Relaxed surfaces of FeCrGaO4 (Imma)

Miller indices refer to the conventional cell with roughly a = 6.0 Å, b = 6.0 Å, c = 8.3 Å. A slab's termination, or an adsorbate's site, needn't be the most stable one. Unless it was free, the lattice is the bulk crystal's, which may come from another functional.

A (110) slab with O2H added as an adsorbate (8 Cr, 8 Fe, 8 Ga, 1 H and 34 O atoms, net moment 1 μB), relaxed in r2SCAN+U with the first 15 atoms held:
59
Lattice="8.3254 0 0 0 8.5548 0 0 0 22.6052" pbc="T T F"
Fe 5.746 0.569 6.74
O 0.034 0.268 6.817
O 1.928 1.963 6.843
O 6.043 6.317 6.825
O 4.302 4.482 6.866
O 4.022 8.391 6.948
Cr 1.997 0.02 7.004
O 6.418 2.326 6.956
Cr 6.227 4.356 7.017
Ga 0.1 2.225 7.101
O 8.186 4.151 7.098
Ga 4.12 6.342 7.081
O 2.208 6.61 7.052
Fe 3.092 3.246 7.733
Fe 7.467 7.339 7.667
O 6.318 4.164 8.929
O 2.158 8.456 8.91
Cr 4.13 0.034 9.032
O 6.126 0.177 8.996
O 8.189 2.305 9.019
Cr 0.001 4.303 9.034
Ga 2.066 6.387 8.968
O 4.045 6.599 9.003
O 4.259 2.044 9.122
Ga 6.233 2.191 9.11
O 1.994 4.425 9.13
O 0.113 6.319 9.123
Fe 1.043 1.088 10.057
Fe 5.212 5.366 10.085
O 4.223 0.107 11.017
O 0.088 4.438 11.036
O 2.028 6.371 11.026
Cr 6.249 0.015 11.101
O 6.135 2.04 11.052
Ga 4.182 2.172 11.13
O 2.183 2.331 11.09
Cr 2.058 4.319 11.084
Ga 8.301 6.409 11.056
O 6.35 6.595 11.115
O 8.227 8.44 11.14
O 4.03 4.195 11.172
Fe 3.151 7.495 12.179
Fe 7.279 3.206 12.435
Cr 0.053 0.019 13.043
Ga 2.089 2.078 13.001
O 8.273 6.564 12.991
O 6.438 8.379 13.031
O 2.025 0.121 13.092
O 3.961 2.374 13.064
O 2.133 4.188 13.141
Cr 4.169 4.34 13.067
O 6.062 4.536 13.143
Ga 6.205 6.458 13.129
O 4.254 6.346 13.183
O 0.235 1.952 13.264
Fe 0.721 5.129 14.024
O 6.862 6.364 15.224
O 7.884 5.35 15.524
H 6.174 6.088 15.843

A (110) slab with O2H added as an adsorbate (8 Cr, 8 Fe, 8 Ga, 1 H and 34 O atoms, net moment 1 μB), relaxed in r2SCAN+U with the first 15 atoms held:
59
Lattice="8.3254 0 0 0 8.5548 0 0 0 22.6052" pbc="T T F"
Fe 5.746 0.569 6.74
O 0.034 0.268 6.817
O 1.928 1.963 6.843
O 6.043 6.317 6.825
O 4.302 4.482 6.866
O 4.022 8.391 6.948
Cr 1.997 0.02 7.004
O 6.418 2.326 6.956
Cr 6.227 4.356 7.017
Ga 0.1 2.225 7.101
O 8.186 4.151 7.098
Ga 4.12 6.342 7.081
O 2.208 6.61 7.052
Fe 3.092 3.246 7.733
Fe 7.467 7.339 7.667
O 6.318 4.17 8.931
O 2.159 8.457 8.906
Cr 4.134 0.038 9.044
O 6.138 0.193 8.994
O 8.185 2.308 9.019
Cr 0.001 4.303 9.02
Ga 2.074 6.394 8.995
O 4.053 6.602 9.001
O 4.272 2.06 9.119
Ga 6.226 2.193 9.071
O 1.983 4.409 9.124
O 0.095 6.307 9.12
Fe 1.06 1.084 10.048
Fe 5.203 5.385 10.093
O 4.252 0.155 10.994
O 1.982 6.33 11.001
Cr 6.239 0.012 11.097
Ga 4.153 2.132 11.121
O 6.176 2.088 11.054
O 2.172 2.336 11.089
Cr 2.072 4.328 11.076
O 0.058 4.393 11.06
Ga 0.019 6.465 11.057
O 6.374 6.592 11.12
O 8.225 8.467 11.146
O 4.033 4.189 11.159
Fe 7.292 3.223 12.199
Fe 3.179 7.531 12.416
Ga 2.075 2.11 13.005
O 3.975 2.356 13.039
O 6.15 4.428 13.044
O 8.276 6.6 13.006
O 6.41 8.388 13.022
Cr 0.016 0.075 13.05
O 2.165 4.179 13.15
Cr 4.218 4.302 13.051
Ga 6.229 6.454 13.129
O 1.935 0.245 13.229
O 0.135 2.074 13.154
O 4.355 6.232 13.296
Fe 0.782 5.182 14.02
O 6.821 6.242 15.203
O 7.897 5.283 15.491
H 6.113 5.864 15.74

A (110) slab with O2H added as an adsorbate (8 Cr, 8 Fe, 8 Ga, 1 H and 34 O atoms, net moment 1 μB), relaxed in r2SCAN+U with the first 15 atoms held:
59
Lattice="8.3254 0 0 0 8.5548 0 0 0 22.6052" pbc="T T F"
Fe 5.746 0.569 6.74
O 0.034 0.268 6.817
O 1.928 1.963 6.843
O 6.043 6.317 6.825
O 4.302 4.482 6.866
O 4.022 8.391 6.948
Cr 1.997 0.02 7.004
O 6.418 2.326 6.956
Cr 6.227 4.356 7.017
Ga 0.1 2.225 7.101
O 8.186 4.151 7.098
Ga 4.12 6.342 7.081
O 2.208 6.61 7.052
Fe 3.092 3.246 7.733
Fe 7.467 7.339 7.667
O 6.319 4.165 8.93
O 2.155 8.456 8.911
Cr 4.128 0.042 9.031
O 6.129 0.175 9.008
O 8.184 2.302 9.021
Cr 8.323 4.305 9.033
Ga 2.054 6.385 8.957
O 4.038 6.604 9.006
O 4.267 2.046 9.125
Ga 6.23 2.196 9.12
O 1.994 4.427 9.105
O 0.109 6.318 9.126
Fe 1.02 1.069 10.061
Fe 5.164 5.343 10.074
O 4.227 0.112 11.01
O 0.085 4.434 11.041
O 2.008 6.365 11.026
Cr 6.247 0.007 11.089
O 6.141 2.027 11.069
O 2.18 2.305 11.072
Cr 2.075 4.293 11.059
Ga 8.323 6.383 11.082
O 6.373 6.566 11.081
Ga 4.185 2.185 11.158
O 4.062 4.168 11.205
O 8.224 8.397 11.163
Fe 3.123 7.527 12.148
Fe 7.243 3.245 12.466
Ga 2.049 2.078 12.994
O 2.1 4.15 13.02
Ga 6.137 6.426 12.996
O 6.407 8.33 13.035
Cr 0.021 0.013 13.061
O 1.983 0.113 13.101
O 3.923 2.349 13.09
O 4.22 6.355 13.086
O 8.251 6.536 13.128
O 0.19 1.938 13.241
Cr 4.089 4.33 13.181
O 6.053 4.57 13.303
Fe 1.276 5.533 14.066
O 3.618 4.523 15.218
O 2.491 5.416 15.538
H 4.316 4.956 15.728

A (110) slab (8 Cr, 8 Fe, 8 Ga and 32 O atoms), relaxed in r2SCAN+U with the first 15 atoms held:
56
Lattice="8.3254 0 0 0 8.5548 0 0 0 22.6052" pbc="T T F"
Fe 5.746 0.569 6.74
O 0.034 0.268 6.817
O 1.928 1.963 6.843
O 6.043 6.317 6.825
O 4.302 4.482 6.866
O 4.022 8.391 6.948
Cr 1.997 0.02 7.004
O 6.418 2.326 6.956
Cr 6.227 4.356 7.017
Ga 0.1 2.225 7.101
O 8.186 4.151 7.098
Ga 4.12 6.342 7.081
O 2.208 6.61 7.052
Fe 3.092 3.246 7.733
Fe 7.467 7.339 7.667
O 6.329 4.168 8.929
O 2.151 8.45 8.915
Cr 4.13 0.05 9.022
O 6.138 0.177 8.981
O 8.199 2.307 9.02
Cr 0.008 4.307 9.035
Ga 2.064 6.398 8.987
O 4.029 6.603 9.014
O 4.27 2.061 9.097
Ga 6.24 2.195 9.103
O 2 4.432 9.135
O 0.115 6.324 9.127
Fe 5.167 5.347 10.039
Fe 1.029 1.067 10.072
O 4.258 0.163 10.954
O 6.157 2.039 11.04
O 0.087 4.438 11.044
Cr 6.236 0.021 11.071
Ga 4.184 2.144 11.122
O 2.18 2.295 11.109
Cr 2.073 4.286 11.081
O 1.968 6.314 11.141
Ga 8.294 6.414 11.059
O 6.339 6.568 11.101
O 4.062 4.159 11.187
O 8.214 8.416 11.172
Fe 7.291 3.24 12.4
Fe 3.324 7.69 12.396
Ga 2.064 2.061 13.035
Ga 6.144 6.429 13.032
O 6.34 8.349 13.027
Cr 8.3 0.066 13.079
O 3.97 2.291 13.066
O 2.222 4.133 13.141
Cr 4.225 4.251 13.091
O 8.203 6.61 13.143
O 6.119 4.549 13.245
O 1.921 0.134 13.268
O 0.191 1.982 13.257
O 4.217 6.231 13.307
Fe 1.64 5.922 13.361

A (110) slab with OH added as an adsorbate (8 Cr, 8 Fe, 8 Ga, 1 H and 33 O atoms, net moment 1 μB), relaxed in r2SCAN+U with the first 15 atoms held:
58
Lattice="8.3254 0 0 0 8.5548 0 0 0 22.6052" pbc="T T F"
Fe 5.746 0.569 6.74
O 0.034 0.268 6.817
O 1.928 1.963 6.843
O 6.043 6.317 6.825
O 4.302 4.482 6.866
O 4.022 8.391 6.948
Cr 1.997 0.02 7.004
O 6.418 2.326 6.956
Cr 6.227 4.356 7.017
Ga 0.1 2.225 7.101
O 8.186 4.151 7.098
Ga 4.12 6.342 7.081
O 2.208 6.61 7.052
Fe 3.092 3.246 7.733
Fe 7.467 7.339 7.667
O 6.324 4.17 8.929
O 2.15 8.45 8.909
Cr 4.122 0.031 9.023
O 6.124 0.17 8.971
O 8.184 2.307 9.021
Cr 0.001 4.301 9.045
Ga 2.065 6.378 8.96
O 4.037 6.595 9
O 4.255 2.036 9.103
Ga 6.219 2.199 9.074
O 1.995 4.424 9.126
O 0.116 6.313 9.119
Fe 1.04 1.083 10.055
Fe 5.149 5.334 10.102
O 4.219 0.096 10.995
O 6.131 2.008 11.005
O 2.007 6.37 11.041
Ga 8.313 6.435 11.045
Cr 6.236 0.008 11.054
Ga 4.17 2.188 11.13
O 2.179 2.31 11.081
Cr 2.119 4.295 11.085
O 0.105 4.461 11.114
O 6.363 6.583 11.053
O 8.219 8.43 11.146
O 4.076 4.15 11.197
Fe 3.132 7.509 12.174
Fe 7.089 3.082 12.436
Ga 2.108 2.052 13.013
Ga 6.109 6.475 12.982
O 6.39 8.397 12.995
Cr 0.011 0.034 13.056
O 1.974 0.114 13.092
O 3.992 2.284 13.056
O 2.139 4.092 13.086
O 4.241 6.34 13.1
O 8.168 6.587 13.089
O 0.209 1.976 13.267
Cr 4.166 4.268 13.321
O 6.23 4.588 13.295
Fe 0.457 4.83 13.475
O 3.991 4.282 15.167
H 4.61 3.683 15.596

A (110) slab with OH added as an adsorbate (8 Cr, 8 Fe, 8 Ga, 1 H and 33 O atoms, net moment 1 μB), relaxed in r2SCAN+U with the first 15 atoms held:
58
Lattice="8.3254 0 0 0 8.5548 0 0 0 22.6052" pbc="T T F"
Fe 5.746 0.569 6.74
O 0.034 0.268 6.817
O 1.928 1.963 6.843
O 6.043 6.317 6.825
O 4.302 4.482 6.866
O 4.022 8.391 6.948
Cr 1.997 0.02 7.004
O 6.418 2.326 6.956
Cr 6.227 4.356 7.017
Ga 0.1 2.225 7.101
O 8.186 4.151 7.098
Ga 4.12 6.342 7.081
O 2.208 6.61 7.052
Fe 3.092 3.246 7.733
Fe 7.467 7.339 7.667
O 6.132 0.16 8.941
O 6.288 4.219 8.949
O 2.156 8.448 8.907
Cr 4.129 0.045 9.032
O 8.18 2.312 9.017
Cr 0.017 4.31 9.049
Ga 2.044 6.401 8.988
O 4.086 6.543 9.02
O 4.272 2.043 9.066
Ga 6.231 2.171 9.06
O 1.99 4.423 9.099
O 0.085 6.306 9.113
Fe 1.059 1.09 10.1
Fe 5.174 5.363 10.067
Cr 6.218 0 11.042
O 4.246 0.135 10.954
O 6.141 2.001 10.971
O 2.002 6.346 10.976
O 6.329 6.52 11.037
Ga 4.177 2.14 11.123
O 2.216 2.341 11.057
O 4.14 4.23 11.128
Cr 2.138 4.337 11.069
O 0.122 4.448 11.088
Ga 0.043 6.445 11.065
O 8.211 8.419 11.127
Fe 7.082 3.078 12.379
Fe 3.161 7.53 12.394
Cr 0.016 0.083 13.046
Ga 2.117 2.096 13.01
O 4.02 2.314 13.012
Ga 6.149 6.48 13.028
O 6.381 8.396 12.965
O 2.164 4.128 13.073
O 8.184 6.599 13.069
O 1.924 0.224 13.179
O 0.185 2.036 13.223
O 4.335 6.259 13.211
Cr 4.226 4.288 13.347
O 6.329 4.574 13.309
Fe 0.421 4.79 13.465
O 4.069 4.135 15.18
H 4.481 3.321 15.49

A (110) slab with OH added as an adsorbate (8 Cr, 8 Fe, 8 Ga, 1 H and 33 O atoms, net moment 1 μB), relaxed in r2SCAN+U with the first 15 atoms held:
58
Lattice="8.3254 0 0 0 8.5548 0 0 0 22.6052" pbc="T T F"
Fe 5.746 0.569 6.74
O 0.034 0.268 6.817
O 1.928 1.963 6.843
O 6.043 6.317 6.825
O 4.302 4.482 6.866
O 4.022 8.391 6.948
Cr 1.997 0.02 7.004
O 6.418 2.326 6.956
Cr 6.227 4.356 7.017
Ga 0.1 2.225 7.101
O 8.186 4.151 7.098
Ga 4.12 6.342 7.081
O 2.208 6.61 7.052
Fe 3.092 3.246 7.733
Fe 7.467 7.339 7.667
O 6.324 4.171 8.929
O 2.15 8.45 8.909
Cr 4.122 0.032 9.024
O 6.124 0.172 8.972
O 8.184 2.308 9.021
Cr 0.002 4.302 9.045
Ga 2.066 6.38 8.962
O 4.038 6.596 9
O 4.255 2.037 9.104
Ga 6.218 2.198 9.073
O 1.996 4.425 9.128
O 0.117 6.314 9.12
Fe 1.04 1.084 10.055
Fe 5.15 5.335 10.102
O 4.219 0.097 10.997
O 6.131 2.009 11.006
O 2.008 6.372 11.042
Ga 8.314 6.437 11.046
Cr 6.235 0.009 11.055
Ga 4.171 2.19 11.133
O 2.18 2.313 11.081
Cr 2.12 4.298 11.087
O 0.106 4.461 11.113
O 6.363 6.585 11.053
O 8.219 8.432 11.146
O 4.077 4.152 11.201
Fe 3.135 7.51 12.18
Fe 7.099 3.093 12.412
Ga 2.104 2.056 13.011
Ga 6.114 6.475 12.983
O 6.39 8.397 12.996
Cr 0.011 0.039 13.056
O 1.973 0.119 13.091
O 3.987 2.286 13.062
O 2.14 4.097 13.093
O 4.245 6.341 13.103
O 8.172 6.591 13.091
O 0.203 1.982 13.261
Cr 4.168 4.27 13.325
O 6.241 4.586 13.287
Fe 0.457 4.834 13.488
O 4.007 4.3 15.171
H 4.531 3.613 15.593

A (110) slab (8 Cr, 8 Fe, 8 Ga and 32 O atoms, net moment 2 μB), relaxed in r2SCAN+U with the first 15 atoms held:
56
Lattice="8.3254 0 0 0 8.5548 0 0 0 22.6052" pbc="T T F"
Fe 5.746 0.569 6.74
O 0.034 0.268 6.817
O 1.928 1.963 6.843
O 6.043 6.317 6.825
O 4.302 4.482 6.866
O 4.022 8.391 6.948
Cr 1.997 0.02 7.004
O 6.418 2.326 6.956
Cr 6.227 4.356 7.017
Ga 0.1 2.225 7.101
O 8.186 4.151 7.098
Ga 4.12 6.342 7.081
O 2.208 6.61 7.052
Fe 3.092 3.246 7.733
Fe 7.467 7.339 7.667
O 6.325 4.169 8.925
O 2.151 8.449 8.908
Cr 4.122 0.025 9.023
O 6.126 0.166 8.975
O 8.177 2.311 9.021
Cr 8.324 4.305 9.048
Ga 2.07 6.378 8.964
O 4.038 6.595 8.995
O 4.252 2.018 9.09
Ga 6.209 2.197 9.061
O 1.981 4.425 9.133
O 0.119 6.319 9.129
Fe 1.044 1.089 10.041
Fe 5.17 5.346 10.096
O 4.218 0.091 11.001
O 6.118 2.003 10.999
O 2.03 6.38 11.049
Cr 6.236 0.007 11.055
Ga 4.151 2.199 11.12
O 2.165 2.322 11.083
O 4.061 4.134 11.068
Cr 2.123 4.309 11.093
O 0.103 4.473 11.137
Ga 0.009 6.454 11.057
O 6.371 6.582 11.072
O 8.22 8.445 11.137
Fe 3.154 7.508 12.204
Fe 7.015 3.092 12.383
Cr 0.024 0.062 13.045
Ga 2.094 2.079 13.004
Ga 6.158 6.498 13.001
O 6.402 8.421 12.998
O 1.987 0.128 13.089
O 3.98 2.292 13.06
O 2.136 4.125 13.147
O 8.205 6.619 13.082
O 4.289 6.361 13.174
O 0.2 2.004 13.271
Cr 4.201 4.294 13.338
O 6.368 4.616 13.413
Fe 0.37 4.777 13.442

A (110) slab with O added as an adsorbate (8 Cr, 8 Fe, 8 Ga and 33 O atoms, net moment 2 μB), relaxed in r2SCAN+U with the first 15 atoms held:
57
Lattice="8.3254 0 0 0 8.5548 0 0 0 22.6052" pbc="T T F"
Fe 5.746 0.569 6.74
O 0.034 0.268 6.817
O 1.928 1.963 6.843
O 6.043 6.317 6.825
O 4.302 4.482 6.866
O 4.022 8.391 6.948
Cr 1.997 0.02 7.004
O 6.418 2.326 6.956
Cr 6.227 4.356 7.017
Ga 0.1 2.225 7.101
O 8.186 4.151 7.098
Ga 4.12 6.342 7.081
O 2.208 6.61 7.052
Fe 3.092 3.246 7.733
Fe 7.467 7.339 7.667
O 6.33 4.171 8.928
O 2.147 8.453 8.911
Cr 4.124 0.043 9.035
O 6.134 0.178 8.975
O 8.195 2.305 9.024
Cr 0.001 4.296 9.043
Ga 2.07 6.385 8.98
O 4.041 6.603 9
O 4.262 2.048 9.072
Ga 6.226 2.198 9.058
O 1.985 4.406 9.125
O 0.101 6.302 9.107
Fe 1.044 1.077 10.057
Fe 5.137 5.339 10.083
O 4.24 0.167 10.986
O 6.145 2.032 10.99
O 1.968 6.324 11.008
Ga 8.324 6.452 11.022
Cr 6.221 0.027 11.058
Ga 4.183 2.2 11.084
O 2.195 2.299 11.113
O 4.069 4.14 11.15
Cr 2.143 4.303 11.068
O 6.364 6.583 11.054
O 0.099 4.448 11.166
O 8.229 8.431 11.188
Fe 3.118 7.507 12.296
Fe 7.13 3.044 12.425
Ga 2.12 2.04 13.013
Ga 6.099 6.456 12.951
O 6.348 8.384 13.007
Cr 8.318 0.054 13.097
O 4.053 2.394 13.062
O 2.246 4.095 13.126
O 4.248 6.128 13.145
O 1.936 0.187 13.234
O 6.084 4.491 13.224
O 8.102 6.571 13.156
O 0.195 2.027 13.285
Fe 0.559 4.878 13.361
Cr 4.211 4.255 13.505
O 4.104 4.189 15.053

A (110) slab with O2H added as an adsorbate (8 Cr, 8 Fe, 8 Ga, 1 H and 34 O atoms, net moment 1 μB), relaxed in r2SCAN+U with the first 15 atoms held:
59
Lattice="8.3254 0 0 0 8.5548 0 0 0 22.6052" pbc="T T F"
Fe 5.746 0.569 6.74
O 0.034 0.268 6.817
O 1.928 1.963 6.843
O 6.043 6.317 6.825
O 4.302 4.482 6.866
O 4.022 8.391 6.948
Cr 1.997 0.02 7.004
O 6.418 2.326 6.956
Cr 6.227 4.356 7.017
Ga 0.1 2.225 7.101
O 8.186 4.151 7.098
Ga 4.12 6.342 7.081
O 2.208 6.61 7.052
Fe 3.092 3.246 7.733
Fe 7.467 7.339 7.667
O 6.323 4.172 8.929
O 2.151 8.45 8.909
Cr 4.124 0.032 9.022
O 6.126 0.171 8.973
O 8.183 2.308 9.021
Cr 0.001 4.302 9.045
Ga 2.066 6.378 8.962
O 4.038 6.595 9.002
O 4.256 2.036 9.101
Ga 6.217 2.199 9.072
O 1.994 4.423 9.129
O 0.115 6.313 9.119
Fe 1.039 1.084 10.051
Fe 5.161 5.341 10.113
O 4.219 0.104 10.994
O 6.132 2.011 11.004
O 2 6.37 11.039
Ga 8.309 6.439 11.045
Cr 6.237 0.01 11.059
Ga 4.174 2.188 11.134
O 2.18 2.31 11.081
Cr 2.12 4.295 11.086
O 0.109 4.46 11.116
O 6.367 6.591 11.064
O 4.074 4.146 11.187
O 8.221 8.433 11.151
Fe 3.128 7.516 12.162
Fe 7.11 3.076 12.42
Ga 2.113 2.049 13.009
O 4.244 6.335 13.049
Ga 6.115 6.483 13.011
O 6.391 8.404 13.001
Cr 0.012 0.038 13.062
O 1.974 0.116 13.092
O 3.99 2.294 13.064
O 2.155 4.093 13.106
O 8.166 6.593 13.105
O 6.234 4.578 13.242
O 0.212 1.981 13.267
Cr 4.186 4.296 13.296
Fe 0.472 4.842 13.463
O 4.052 4.394 15.16
O 4.962 5.404 15.669
H 5.614 4.836 16.098

A (110) slab with O2H added as an adsorbate (8 Cr, 8 Fe, 8 Ga, 1 H and 34 O atoms, net moment 1 μB), relaxed in r2SCAN+U with the first 15 atoms held:
59
Lattice="8.3254 0 0 0 8.5548 0 0 0 22.6052" pbc="T T F"
Fe 5.746 0.569 6.74
O 0.034 0.268 6.817
O 1.928 1.963 6.843
O 6.043 6.317 6.825
O 4.302 4.482 6.866
O 4.022 8.391 6.948
Cr 1.997 0.02 7.004
O 6.418 2.326 6.956
Cr 6.227 4.356 7.017
Ga 0.1 2.225 7.101
O 8.186 4.151 7.098
Ga 4.12 6.342 7.081
O 2.208 6.61 7.052
Fe 3.092 3.246 7.733
Fe 7.467 7.339 7.667
O 6.324 4.17 8.929
O 2.15 8.451 8.909
Cr 4.122 0.032 9.024
O 6.124 0.173 8.972
O 8.183 2.308 9.021
Cr 0.002 4.301 9.047
Ga 2.067 6.38 8.963
O 4.039 6.596 8.999
O 4.254 2.036 9.104
Ga 6.219 2.199 9.076
O 1.995 4.425 9.13
O 0.116 6.314 9.119
Fe 1.039 1.085 10.055
Fe 5.15 5.335 10.099
O 4.217 0.093 10.997
O 6.127 2.009 11.009
O 2.012 6.374 11.04
Ga 8.314 6.44 11.044
Cr 6.234 0.009 11.055
Ga 4.166 2.189 11.129
O 2.175 2.316 11.08
Cr 2.122 4.301 11.089
O 0.107 4.465 11.121
O 6.361 6.584 11.054
O 8.217 8.433 11.145
O 4.081 4.152 11.198
Fe 3.137 7.507 12.184
Fe 7.058 3.062 12.464
Ga 2.103 2.054 13.012
Ga 6.116 6.481 12.983
O 6.389 8.401 12.994
Cr 0.011 0.037 13.056
O 1.971 0.117 13.085
O 3.983 2.282 13.051
O 2.145 4.102 13.1
O 4.247 6.335 13.114
O 8.173 6.594 13.088
O 0.201 1.981 13.268
Cr 4.171 4.264 13.33
O 6.255 4.597 13.321
Fe 0.434 4.817 13.446
O 3.988 4.322 15.182
O 4.875 3.323 15.731
H 5.613 3.876 16.022

A (110) slab with O2H added as an adsorbate (8 Cr, 8 Fe, 8 Ga, 1 H and 34 O atoms, net moment 1 μB), relaxed in r2SCAN+U with the first 15 atoms held:
59
Lattice="8.3254 0 0 0 8.5548 0 0 0 22.6052" pbc="T T F"
Fe 5.746 0.569 6.74
O 0.034 0.268 6.817
O 1.928 1.963 6.843
O 6.043 6.317 6.825
O 4.302 4.482 6.866
O 4.022 8.391 6.948
Cr 1.997 0.02 7.004
O 6.418 2.326 6.956
Cr 6.227 4.356 7.017
Ga 0.1 2.225 7.101
O 8.186 4.151 7.098
Ga 4.12 6.342 7.081
O 2.208 6.61 7.052
Fe 3.092 3.246 7.733
Fe 7.467 7.339 7.667
O 6.319 4.176 8.933
O 2.158 8.455 8.908
Cr 4.135 0.048 9.039
O 6.144 0.198 9.005
O 8.181 2.307 9.022
Cr 8.323 4.305 9.02
Ga 2.069 6.387 8.987
O 4.049 6.605 9.003
O 4.276 2.06 9.119
Ga 6.22 2.206 9.081
O 1.984 4.409 9.107
O 0.101 6.307 9.12
Fe 1.036 1.064 10.042
Fe 5.138 5.353 10.107
O 4.263 0.171 10.979
O 1.968 6.319 11.015
Cr 6.241 0.009 11.083
O 6.186 2.083 11.078
Ga 4.153 2.162 11.145
O 2.155 2.299 11.089
Cr 2.093 4.295 11.06
O 0.051 4.396 11.072
Ga 0.03 6.438 11.067
O 6.4 6.571 11.075
O 4.056 4.14 11.184
O 8.227 8.428 11.175
Fe 7.275 3.251 12.227
Fe 3.181 7.608 12.361
Ga 2.045 2.091 13.017
O 2.132 4.149 13.039
Ga 6.148 6.4 12.99
O 6.372 8.324 13.022
Cr 8.297 0.066 13.074
O 3.934 2.298 13.068
O 6.168 4.461 13.138
O 4.291 6.248 13.149
O 0.105 2.057 13.152
Cr 4.143 4.266 13.232
O 8.258 6.584 13.156
O 1.883 0.207 13.278
Fe 1.467 5.71 13.896
O 3.831 4.363 15.153
O 2.824 5.425 15.433
H 2.512 5.123 16.296

A (110) slab with O2H added as an adsorbate (8 Cr, 8 Fe, 8 Ga, 1 H and 34 O atoms, net moment 1 μB), relaxed in r2SCAN+U with the first 15 atoms held:
59
Lattice="8.3254 0 0 0 8.5548 0 0 0 22.6052" pbc="T T F"
Fe 5.746 0.569 6.74
O 0.034 0.268 6.817
O 1.928 1.963 6.843
O 6.043 6.317 6.825
O 4.302 4.482 6.866
O 4.022 8.391 6.948
Cr 1.997 0.02 7.004
O 6.418 2.326 6.956
Cr 6.227 4.356 7.017
Ga 0.1 2.225 7.101
O 8.186 4.151 7.098
Ga 4.12 6.342 7.081
O 2.208 6.61 7.052
Fe 3.092 3.246 7.733
Fe 7.467 7.339 7.667
O 6.319 4.168 8.93
O 2.155 8.455 8.911
Cr 4.129 0.042 9.028
O 6.13 0.175 9.007
O 8.183 2.303 9.022
Cr 8.323 4.305 9.034
Ga 2.056 6.381 8.956
O 4.038 6.602 9.006
O 4.266 2.044 9.124
Ga 6.227 2.2 9.118
O 1.994 4.424 9.11
O 0.11 6.318 9.123
Fe 1.02 1.07 10.055
Fe 5.155 5.336 10.093
O 4.229 0.115 11.005
O 0.09 4.439 11.044
O 2.002 6.364 11.028
Cr 6.245 0.007 11.085
O 6.145 2.024 11.066
O 2.175 2.299 11.08
Cr 2.083 4.289 11.063
Ga 8.312 6.386 11.071
O 6.368 6.57 11.084
Ga 4.189 2.198 11.161
O 4.058 4.16 11.204
O 8.222 8.398 11.162
Fe 3.124 7.534 12.127
Fe 7.246 3.243 12.457
Ga 2.06 2.059 12.999
O 2.103 4.141 13.036
Ga 6.103 6.426 13.002
O 6.399 8.324 13.036
Cr 0.013 0.02 13.059
O 1.977 0.091 13.117
O 3.925 2.325 13.092
O 4.188 6.356 13.087
O 8.255 6.553 13.137
Cr 4.1 4.316 13.246
O 0.199 1.94 13.253
O 6.07 4.576 13.262
Fe 1.311 5.569 13.967
O 3.811 4.459 15.172
O 2.706 5.421 15.457
H 2.466 5.123 16.342

A (110) slab (8 Cr, 8 Fe, 8 Ga and 32 O atoms), relaxed in r2SCAN+U with the first 15 atoms held:
56
Lattice="8.3254 0 0 0 8.5548 0 0 0 22.6052" pbc="T T F"
Fe 5.746 0.569 6.74
O 0.034 0.268 6.817
O 1.928 1.963 6.843
O 6.043 6.317 6.825
O 4.302 4.482 6.866
O 4.022 8.391 6.948
Cr 1.997 0.02 7.004
O 6.418 2.326 6.956
Cr 6.227 4.356 7.017
Ga 0.1 2.225 7.101
O 8.186 4.151 7.098
Ga 4.12 6.342 7.081
O 2.208 6.61 7.052
Fe 3.092 3.246 7.733
Fe 7.467 7.339 7.667
O 6.331 4.166 8.929
O 2.15 8.457 8.909
Cr 4.126 0.041 9.032
O 6.135 0.176 8.968
O 8.195 2.308 9.021
Cr 0.007 4.301 9.042
Ga 2.068 6.397 8.99
O 4.043 6.6 9.001
O 4.261 2.056 9.092
Ga 6.228 2.191 9.067
O 1.993 4.413 9.129
O 0.098 6.306 9.111
Fe 5.187 5.365 10.039
Fe 1.052 1.087 10.064
O 4.246 0.136 10.975
O 6.142 2.03 10.994
O 1.978 6.332 11.011
Ga 0.01 6.467 11.037
Cr 6.233 0.024 11.062
Ga 4.172 2.121 11.114
O 2.196 2.321 11.103
Cr 2.112 4.318 11.071
O 0.103 4.452 11.136
O 6.369 6.586 11.082
O 4.09 4.179 11.193
O 8.234 8.443 11.174
Fe 7.098 3.062 12.439
Fe 3.147 7.523 12.369
Ga 2.12 2.063 13.023
Ga 6.138 6.502 13.003
O 6.379 8.429 13.006
Cr 0.011 0.079 13.086
O 4.031 2.333 13.051
Cr 4.242 4.297 13.099
O 8.145 6.603 13.145
O 1.935 0.203 13.238
O 2.219 4.113 13.153
O 0.196 2.038 13.282
O 6.202 4.545 13.288
O 4.31 6.239 13.261
Fe 0.497 4.85 13.362
